Relaxed point defects in TaPt2 (Cmcm)

Each is one defect in a periodic cell, named by the atoms that it adds and removes. Nearby atoms may have rearranged, and its site needn't be the most stable one. Unless it was free, the lattice is the bulk crystal's, which may come from another functional.

One Pt vacancy (Pt31Ta16), relaxed in r2SCAN:
47
Lattice="0 9.6169 0 8.4328 -4.8084 0 0 4.8084 -9.5388" pbc="T T T"
Pt 5.573 1.289 -8.346
Pt 1.39 3.591 -8.346
Ta 4.144 3.599 -8.346
Pt 7.32 3.583 -8.346
Pt 5.587 5.859 -8.346
Ta 0.027 6.015 -8.346
Pt 2.838 6.2 -8.346
Ta 4.321 8.404 -8.346
Pt 7.06 8.382 -8.346
Pt 2.819 10.588 -8.346
Ta 0.002 10.813 -8.346
Pt 2.828 8.49 -6.074
Ta 4.203 1.249 -5.966
Pt 2.841 3.67 -5.971
Pt 5.586 3.692 -6.031
Pt 1.359 6.13 -6.009
Ta 4.202 6.056 -5.961
Ta 0.028 8.458 -5.974
Pt 1.347 10.838 -6.015
Ta 8.426 -1.151 -5.942
Pt 7.065 1.239 -5.941
Pt 7.053 6.141 -5.937
Pt 5.573 8.495 -5.919
Pt 7.072 3.49 -3.655
Pt 2.827 1.081 -3.573
Pt 5.56 1.086 -3.583
Ta 8.422 1.125 -3.57
Pt 1.374 3.483 -3.611
Ta 4.204 3.533 -3.572
Pt 2.827 5.89 -3.581
Pt 5.56 5.895 -3.571
Ta 8.422 5.934 -3.584
Ta 4.204 8.341 -3.582
Pt 7.072 -1.319 -3.499
Pt 1.374 8.291 -3.543
Ta 4.202 1.248 -1.194
Pt 7.053 1.332 -1.217
Ta 0.028 3.65 -1.18
Pt 5.573 3.686 -1.235
Ta 8.426 3.657 -1.212
Pt 7.065 6.047 -1.213
Ta 4.203 6.058 -1.188
Pt 2.841 8.478 -1.183
Pt 5.586 -1.117 -1.123
Pt 1.359 1.321 -1.146
Pt 2.828 3.681 -1.08
Pt 1.347 6.029 -1.139
